Relaxed surfaces of ZnBeO2 (Pna21)

Miller indices refer to the conventional cell with roughly a = 5.0 Å, b = 6.0 Å, c = 4.8 Å. A slab's termination, or an adsorbate's site, needn't be the most stable one. Unless it was free, the lattice is the bulk crystal's, which may come from another functional.

A (112) slab (24 Be, 48 O and 24 Zn atoms), relaxed in r2SCAN with the first 34 atoms held:
96
Lattice="7.8133 0 0 -1.2974 9.068 0 0 0 25.9272" pbc="T T F"
O 2.687 8.836 10.832
Zn 2.072 0.238 11.033
Zn 7.038 4.556 11.167
O -0.271 7.654 11.191
O 2.617 3.58 11.279
O 0.045 2.786 11.399
Zn 5.803 8.5 11.533
O 4.51 7.026 11.581
Be 4.217 3.678 11.73
O 4.826 2.158 11.788
Be 3.105 7.746 12.019
Be 1.45 2.858 12.238
O 1.938 6.566 12.24
Be 0.339 6.927 12.527
O 1.869 1.311 12.687
Zn 6.566 2.088 12.698
O -0.571 5.562 12.863
Zn 5.33 6.033 13.064
Zn 3.781 1.283 13.198
O 4.285 4.381 13.223
O 7.173 0.307 13.311
O 3.303 8.581 13.43
O 1.252 3.753 13.612
Zn 2.545 5.227 13.564
Be 0.959 0.404 13.761
O 0.271 7.953 13.82
Be -0.153 4.473 14.05
O 6.493 3.293 14.271
Be 4.708 8.653 14.27
Be 4.894 3.654 14.558
O 5.127 7.106 14.719
Zn 2.01 7.883 14.73
O 3.984 2.289 14.894
Zn 2.072 2.76 15.096
Zn -0.187 7.377 7.049
O -0.213 5.51 7.114
O 0.258 0.017 7.301
O 2.519 1.162 7.36
Zn 0.986 2.321 7.418
O 4.461 4.434 7.536
Zn 5.801 5.668 7.66
O 3.496 8.801 7.742
Be 3.946 0.993 7.889
O 1.885 4.049 8.164
Be 3.18 4.902 8.199
Be 1.54 0.267 8.287
Be 0.379 4.621 8.405
Zn 5.257 8.761 8.45
O 7.364 3.07 8.621
O 0.676 7.866 8.769
Zn 5.456 3.383 8.889
Zn 2.591 7.78 9.09
O 4.291 1.878 9.176
O 5.866 6.892 9.214
O 3.301 5.99 9.349
Zn 2.573 2.712 9.542
O 1.235 1.257 9.585
Be -0.323 6.968 9.739
O 0.262 5.454 9.784
Be -0.159 1.958 9.991
O 6.504 0.789 10.176
Be 4.734 6.124 10.201
Be 4.912 1.117 10.51
O 5.149 4.552 10.596
Zn 1.989 5.372 10.7
O 1.061 1.093 15.291
Zn -0.8 7.08 15.264
O 2.606 6.088 15.352
Zn 7.114 1.924 15.541
O -0.016 5.28 15.472
O 5.828 0.484 15.649
O 4.83 4.674 15.834
Be 4.263 6.169 15.773
Be 4.446 1.256 16.018
Be 1.364 5.339 16.343
O 1.998 9.055 16.376
Be 1.671 0.362 16.691
O 1.759 3.775 16.766
Zn 6.524 4.496 16.872
O -0.629 8.152 16.991
O 4.621 2.288 17.284
O 4.354 6.925 17.259
Zn 5.295 8.614 17.354
O 7.229 2.653 17.481
Zn 3.618 3.969 17.451
Zn 2.579 7.428 17.476
Be 1.015 2.654 17.617
O 1.152 6.299 17.609
Be -0.256 6.82 17.813
O 1.803 1.373 17.979
Be 5.924 1.923 18.042
O 6.478 5.869 18.242
Zn 3.638 1.033 18.425
Be 4.947 5.903 18.401
O 5.58 0.559 18.709
O 4.047 4.892 18.962

A (013) slab (28 Be, 56 O and 28 Zn atoms), relaxed in r2SCAN with the first 42 atoms held:
112
Lattice="5.0453 0 0 0 18.5256 0 0 0 24.3283" pbc="T T F"
O 2.265 1.158 10.445
Be 2.164 7.513 10.447
O 3.078 8.902 10.368
O 0.258 10.421 10.445
Be 0.359 16.776 10.447
O 4.49 18.165 10.368
Be 4.687 8.952 10.831
Be 2.881 18.215 10.831
O 4.788 2.934 10.92
O 2.78 12.197 10.92
Zn 0.454 1.124 11.199
Zn 2.068 10.387 11.199
Zn 2.977 2.587 11.59
O 1.967 4.289 11.61
Zn 4.591 11.85 11.59
O 0.556 13.552 11.61
O 4.49 5.403 11.908
O 3.078 14.666 11.908
Be 0.359 4.014 11.986
O 2.265 6.922 11.985
Be 2.164 13.277 11.986
O 0.258 16.185 11.985
Be 2.881 5.453 12.371
Be 4.687 14.716 12.371
O 4.788 8.698 12.46
O 2.78 17.961 12.46
Zn 0.454 6.888 12.739
Zn 2.068 16.151 12.739
Zn 2.977 8.351 13.13
Zn 4.591 17.614 13.13
O 0.556 0.79 13.15
O 1.967 10.053 13.15
O 3.078 1.904 13.448
O 4.49 11.167 13.448
Be 2.164 0.515 13.526
O 0.258 3.423 13.525
Be 0.359 9.778 13.526
O 2.265 12.686 13.525
Be 4.687 1.954 13.911
Be 2.881 11.217 13.911
O 2.78 5.199 14
O 4.788 14.462 14
O 1.845 5.293 7.033
O 0.677 14.556 7.033
Zn 1.847 3.437 7.373
O 4.415 6.574 7.382
O 2.167 8.045 7.386
Zn 0.676 12.7 7.373
O 3.153 15.836 7.382
O 0.355 17.308 7.386
Zn 0.307 8.243 7.537
Zn 2.216 17.506 7.537
Be 0.43 5.527 7.594
Be 2.821 6.633 7.648
Be 2.092 14.789 7.594
Be 4.747 15.896 7.648
O 2.895 0.701 7.844
O 4.673 9.964 7.844
Zn 4.735 0.344 8.23
Zn 2.834 9.606 8.23
O 0.687 2.132 8.412
O 1.835 11.395 8.412
Be 2.256 1.649 8.904
O 3.108 3.105 8.876
Be 0.266 10.912 8.904
O 4.46 12.368 8.876
O 0.255 4.663 8.959
O 2.268 13.925 8.959
Be 4.702 3.181 9.207
Be 2.866 12.443 9.207
O 2.731 6.403 9.429
O 4.837 15.666 9.429
Zn 2.131 4.632 9.642
Zn 0.391 13.894 9.642
Zn 4.591 6.276 9.852
Zn 2.977 15.539 9.852
O 0.575 7.801 10.207
O 1.948 17.064 10.207
Zn 2.1 3.432 14.007
Zn 0.422 12.694 14.007
Zn 4.647 5.001 14.406
Zn 2.921 14.264 14.406
O 0.597 6.593 14.767
O 1.925 15.856 14.767
O 2.294 0.001 15.031
O 0.228 9.264 15.031
Be 2.242 6.291 15.126
O 3.11 7.692 15.11
Be 0.28 15.554 15.126
O 4.458 16.955 15.11
Be 4.696 7.832 15.527
Be 2.872 17.095 15.527
O 4.91 1.652 15.71
O 2.658 10.915 15.71
Zn 3.032 1.45 15.939
Zn 4.536 10.713 15.939
Zn 1.837 8.806 16.056
Zn 0.686 18.069 16.056
Be 0.483 2.964 16.296
O 2.062 3.05 16.327
Be 2.039 12.226 16.296
O 0.461 12.313 16.327
O 4.6 4.207 16.567
Be 3.006 4.296 16.619
O 2.338 5.628 16.609
O 2.968 13.47 16.567
Be 4.562 13.558 16.619
O 0.184 14.891 16.609
Zn 0.496 5.96 17.033
O 0.288 7.827 17.025
Zn 2.027 15.223 17.033
O 2.235 17.089 17.025

A (101) slab (12 Be, 24 O and 12 Zn atoms), relaxed in r2SCAN with the first 18 atoms held:
48
Lattice="5.966 0 0 0 6.9512 0 0 0 24.3771" pbc="T T F"
O 5.394 2.593 10.441
O 2.068 3.028 10.466
O 2.411 5.695 10.795
Zn 0.734 6.718 10.84
Be 3.73 6.659 10.917
O 5.051 5.697 11.231
Be 0.747 2.663 11.41
Zn 3.717 2.583 11.465
O 3.555 0.762 12.176
O 0.915 1.197 12.201
O 0.572 3.864 12.53
Zn 2.249 4.887 12.575
Be 5.219 4.828 12.652
O 3.898 3.866 12.966
Be 2.236 0.832 13.145
Zn 5.232 0.752 13.2
O 5.394 5.882 13.911
O 2.068 6.317 13.936
O 5.599 5.746 6.975
O 2.205 2.726 7.332
Zn 0.505 3.658 7.331
Be 3.569 3.302 7.721
O 4.932 2.568 7.807
Zn 4.087 6.271 7.943
Be 0.501 6.165 8.147
O 3.501 4.563 8.694
O 0.9 4.876 8.919
O 0.517 0.557 8.985
Zn 2.144 1.658 8.955
Be 5.172 1.614 9.088
O 3.83 0.598 9.376
Be 2.22 4.517 9.719
Zn 5.161 4.379 9.769
Zn 0.827 2.99 14.218
O 2.459 2.015 14.276
Be 3.741 2.947 14.412
O 5.105 2.077 14.754
Be 0.758 5.988 14.874
Zn 3.683 5.824 15.042
O 1.024 4.534 15.498
Be 5.132 0.844 15.868
O 3.662 3.944 15.868
O 0.499 0.147 15.969
O 3.793 0.313 16.336
Zn 2.082 1.134 16.344
Be 2.119 3.805 16.35
Zn 5.548 3.546 16.489
O 1.307 2.76 17.136

A (102) slab (20 Be, 40 O and 20 Zn atoms), relaxed in r2SCAN with the first 32 atoms held:
80
Lattice="5.966 0 0 0 11.1663 0 0 0 24.4356" pbc="T T F"
Zn 5.232 3.914 10.238
Be 2.236 4.007 10.211
O 5.394 1.963 10.348
O 2.068 2.368 10.507
O 0.572 7.08 10.569
Zn 2.249 8.039 10.929
O 3.898 6.947 10.983
Be 5.219 7.959 10.984
Zn 3.717 1.635 11.318
Be 0.747 1.728 11.291
O 3.555 10.849 11.428
O 0.915 0.088 11.587
O 2.411 4.801 11.649
Zn 0.734 5.759 12.01
O 5.051 4.667 12.063
Be 3.73 5.679 12.064
Zn 5.232 10.521 12.399
Be 2.236 10.614 12.371
O 5.394 8.57 12.508
O 0.572 2.521 12.729
O 2.068 8.975 12.668
O 3.898 2.387 13.144
Be 5.219 3.4 13.145
Zn 2.249 3.48 13.09
Zn 3.717 8.242 13.479
Be 0.747 8.335 13.452
O 3.555 6.29 13.589
O 0.915 6.695 13.748
O 2.411 0.241 13.809
O 5.051 0.108 14.224
Be 3.73 1.12 14.225
Zn 0.734 1.2 14.17
O 3.511 8.588 6.822
O 0.853 8.974 7.037
Zn 5.226 7.883 7.327
O 2.379 2.856 7.377
Be 2.145 8.068 7.478
Be 0.71 10.33 7.522
O 5.063 2.679 7.787
Zn 0.723 3.659 7.781
Zn 3.623 10.106 7.763
Be 3.693 3.382 7.977
O 5.386 6.272 8.171
O 0.563 0.382 8.321
O 2.034 6.804 8.289
Zn 2.205 1.475 8.724
O 3.89 0.41 8.79
Be 5.209 1.413 8.768
Be 0.745 6.241 9.091
Zn 3.685 6.21 9.087
O 3.554 4.237 9.294
O 0.924 4.621 9.473
O 2.421 9.474 9.465
O 5.02 9.241 9.867
Zn 0.707 10.193 9.988
Be 3.741 10.185 10.052
Be 2.18 5.877 14.215
O 5.385 4.074 14.65
Zn 5.252 6.036 14.667
O 2.07 4.453 14.83
O 0.542 9.119 14.814
O 3.764 8.988 15.223
Be 5.137 9.913 15.284
Zn 2.18 10.121 15.37
O 3.621 1.764 15.71
Be 0.69 3.824 15.672
Zn 3.792 3.629 15.771
O 0.925 2.196 15.957
Be 2.299 1.413 16.345
Be 3.645 7.907 16.365
O 4.954 6.989 16.483
Zn 0.521 8.406 16.718
O 1.966 0.06 16.913
Zn 0.077 0.565 16.889
O 2.245 7.529 16.899
O 5.328 10.026 16.879
O 0.469 4.817 16.95
Be 5.084 5.53 17.14
Zn 2.131 5.645 17.233
O 3.782 4.765 17.325

A (210) slab (20 Be, 40 O and 20 Zn atoms), relaxed in r2SCAN with the first 32 atoms held:
80
Lattice="4.7817 0 0 0 12.9548 0 0 0 25.4196" pbc="T T F"
Be 2.401 4.868 10.571
O 4.04 5.067 10.596
O 1.649 6.322 10.625
Be 0.01 6.522 10.65
Be 2.401 9.973 11.152
O 4.04 9.852 11.312
Zn 4.776 11.673 11.315
O 1.966 11.546 11.479
O 4.357 1.888 11.617
Zn 2.386 2.094 11.64
Zn 4.776 3.801 11.905
O 1.966 4.007 11.928
O 4.357 7.304 12.066
Zn 2.386 7.177 12.23
O 1.649 8.998 12.233
Be 0.01 8.877 12.394
O 1.649 0.827 12.949
Be 2.401 12.327 12.895
O 4.04 12.527 12.92
Be 0.01 1.027 12.974
Be 2.401 4.478 13.475
O 4.04 4.357 13.636
Zn 4.776 6.178 13.639
O 1.966 6.051 13.803
O 4.357 9.348 13.94
Zn 2.386 9.554 13.963
Zn 4.776 11.261 14.229
O 1.966 11.467 14.252
O 4.357 1.809 14.39
Zn 2.386 1.682 14.553
O 1.649 3.503 14.556
Be 0.01 3.382 14.717
O 4.346 12.892 6.985
Zn 2.498 0.195 7.131
O 1.979 2.033 7.295
Zn 0.137 1.676 7.393
O 4.333 5.311 7.503
O 1.6 6.954 7.624
Zn 2.466 5.289 7.651
Be 0.162 6.639 7.987
Be 4.771 11.95 8.23
O 3.999 10.564 8.296
O 1.649 11.807 8.265
Be 2.514 10.537 8.541
Be 2.403 2.514 8.797
O 4.038 2.374 8.977
Zn 0.007 4.166 8.996
O 1.971 4.075 9.139
O 4.348 7.395 9.278
Zn 2.382 7.6 9.253
Zn 4.767 9.317 9.509
O 1.955 9.51 9.603
O 4.356 12.797 9.757
O 1.641 1.544 9.917
Zn 2.388 12.709 9.939
Be 0.002 1.401 10.089
Be 2.398 6.849 15.2
O 4.041 7.021 15.249
O 1.653 8.299 15.288
Be 0.021 8.453 15.284
Be 2.37 11.92 15.857
Zn 4.764 0.617 16.039
O 4.01 11.772 15.983
O 1.951 0.547 16.12
O 4.339 3.868 16.255
Zn 2.368 4.063 16.352
Zn 4.773 5.743 16.606
O 1.952 5.969 16.584
Be 0.109 10.721 16.719
O 4.348 9.251 16.762
O 1.586 10.974 16.858
Zn 2.379 9.257 16.954
Be 2.467 1.547 17.263
Be 0.076 2.797 17.316
O 3.965 1.581 17.505
O 1.579 2.765 17.541
Be 2.558 6.707 17.871
O 3.986 6.364 18.246
Zn 0.104 7.993 18.222
O 1.956 8.025 18.38

A (113) slab (28 Be, 56 O and 28 Zn atoms), relaxed in r2SCAN with the first 43 atoms held:
112
Lattice="7.8133 0 0 1.9605 12.5074 0 0 0 24.1075" pbc="T T F"
Zn 9.061 8.235 10.136
Zn 2.01 1.719 10.245
O 5.196 6.212 10.519
Be 6.363 7.412 10.493
O 2.006 11.566 10.548
Zn 7.038 0.843 10.607
O 4.578 12.369 10.559
O 6.787 10.883 10.831
Be 3.597 6.521 10.861
O 2.687 5.12 10.971
Be 6.177 12.392 11.02
O 7.543 3.896 11.134
Zn 8.588 5.551 11.246
O 4.51 3.213 11.417
Be 3.411 11.501 11.388
Zn 5.803 4.675 11.609
O 3.829 9.901 11.58
Zn 8.526 10.667 11.717
O 1.938 2.652 11.992
Be 3.105 3.852 11.966
O 6.561 8.006 12.021
O 9.133 8.809 12.032
Zn 5.741 9.79 12.08
Be 8.152 2.961 12.334
O 3.529 7.323 12.304
O 7.242 1.56 12.444
Be 2.919 8.832 12.493
O 4.285 0.336 12.607
Zn 5.33 1.992 12.719
Be 7.966 7.941 12.861
O 3.213 12.16 12.89
Zn 2.545 1.115 13.082
O 8.385 6.342 13.053
Zn 5.268 7.107 13.19
Be 7.66 0.293 13.438
O 3.303 4.446 13.494
O 5.875 5.25 13.505
O 8.454 11.6 13.465
Zn 2.483 6.231 13.553
O 8.084 3.763 13.776
Be 6.854 11.909 13.807
O 5.944 10.508 13.917
Be 7.475 5.272 13.965
O 4.419 1.416 6.914
O 3.702 8.092 6.996
Be 3.26 9.388 7.408
Zn 5.338 2.82 7.53
O 6.681 6.494 7.591
O 1.377 6.883 7.612
O 1.893 0.781 7.676
Be 3.117 1.667 7.745
Zn 5.39 7.802 7.686
Zn 8.001 8.275 7.78
O 3.668 5.501 7.914
Be 2.896 6.882 7.958
Zn 5.333 0.026 8.064
O 9.176 12.289 8.071
Be 0.458 0.891 8.199
O 6.201 10.975 8.17
Be 8.07 6.002 8.371
O 3.137 10.351 8.477
Zn 4.555 11.748 8.627
O 8.396 4.509 8.674
Zn 5.379 5.408 8.72
O 3.324 2.618 9.021
Zn 2.474 4.46 8.996
O 8.383 9.745 8.955
Be 9.52 11.021 8.993
O 5.91 3.521 9.091
O 8.076 1.945 9.357
O 5.911 8.672 9.445
Be 6.787 10.128 9.368
Be 7.556 3.492 9.52
O 3.006 7.483 9.629
Zn 4.034 9.083 9.881
Be 4.69 2.522 9.978
O 7.772 6.797 9.954
O 5.125 0.961 10.059
O 2.983 9.223 14.021
Zn 3.957 10.827 14.152
Be 4.718 4.323 14.295
O 7.795 8.609 14.323
O 5.133 2.778 14.52
Zn 2.023 3.474 14.704
Be 6.379 9.188 14.929
O 7.919 0.94 14.967
O 2.669 1.68 15.049
O 5.184 8.039 14.96
Zn 7.069 2.647 15.066
O 4.779 0.098 15.207
Zn 8.545 10.362 15.171
Be 3.532 8.469 15.34
O 2.758 6.903 15.417
Be 1.531 0.688 15.516
Be 4.288 1.569 15.501
Zn 8.777 7.537 15.512
O 7.594 5.918 15.6
Zn 5.785 6.487 15.82
O 4.54 5.013 15.965
O 3.923 11.797 16.041
Be 3.05 5.527 16.08
O 1.92 4.561 16.338
O 6.842 9.798 16.29
Zn 5.731 11.248 16.296
Be 8.21 4.706 16.428
Zn 6.283 0.384 16.556
O 3.152 9.289 16.575
Be 2.82 10.738 16.651
O 9.231 11.339 16.71
O 7.244 3.605 16.778
O 4.92 1.736 16.991
Zn 5.364 3.527 16.971

A (012) slab (20 Be, 40 O and 20 Zn atoms), relaxed in r2SCAN with the first 32 atoms held:
80
Lattice="5.0453 0 0 0 12.8544 0 0 0 24.7746" pbc="T T F"
O 2.78 5.383 10.299
Zn 2.068 3.553 10.359
Be 0.359 9.986 10.378
O 4.49 11.374 10.466
O 2.265 0.019 10.725
Zn 4.591 4.959 10.922
Be 2.881 11.369 10.932
O 0.556 6.646 11.147
O 4.788 1.725 11.409
Be 2.164 6.328 11.487
Zn 0.454 12.749 11.469
O 3.078 7.716 11.576
O 0.258 9.215 11.834
Zn 2.977 1.301 12.032
Be 4.687 7.711 12.041
O 1.967 2.988 12.256
O 2.78 10.921 12.518
Be 0.359 2.67 12.597
Zn 2.068 9.091 12.578
O 4.49 4.058 12.685
O 2.265 5.557 12.944
Zn 4.591 10.497 13.142
Be 2.881 4.053 13.151
O 0.556 12.184 13.366
O 4.788 7.263 13.628
Zn 0.454 5.433 13.688
Be 2.164 11.866 13.707
O 3.078 0.4 13.795
O 0.258 1.898 14.054
Be 4.687 0.394 14.261
Zn 2.977 6.839 14.251
O 1.967 8.525 14.476
O 4.833 3.504 6.843
O 3.141 9.481 7.099
Zn 0.457 1.971 7.438
Be 2.615 8.193 7.442
O 0.278 10.952 7.423
Zn 3.151 3.442 7.688
O 1.94 4.812 7.846
Be 4.503 9.77 7.802
Zn 2.079 11.009 7.942
Be 0.394 4.575 8.047
O 2.824 12.747 8.071
O 4.438 5.81 8.248
O 2.219 7.337 8.541
Zn 4.575 12.246 8.637
Be 2.889 5.799 8.693
O 0.592 1.045 8.975
Zn 0.354 7.131 9.215
O 4.757 9.005 9.171
Be 2.245 0.751 9.254
O 3.099 2.206 9.299
O 0.258 3.65 9.592
Be 4.669 2.196 9.88
Zn 2.945 8.68 9.92
O 1.955 10.323 9.993
O 2.805 3.621 14.711
Zn 2.066 1.841 14.762
Be 0.329 8.229 14.864
O 4.504 9.615 14.922
O 2.281 11.09 15.182
Be 2.9 9.579 15.374
Zn 4.577 3.206 15.568
O 0.513 4.889 15.588
O 4.824 12.729 15.79
Be 2.148 4.492 16.027
O 3.073 5.944 16.033
Zn 0.56 10.882 16.105
Be 4.644 6.026 16.162
O 0.226 7.409 16.286
Zn 3.012 12.479 16.313
Be 0.333 0.968 16.777
O 1.904 1.104 16.755
Zn 2.034 7.36 16.81
O 2.641 9.112 16.94
O 4.357 2.032 17.102
Be 2.842 2.35 17.314
O 2.265 3.692 17.284
Zn 3.963 9.841 17.874
O 0.216 10.996 17.983
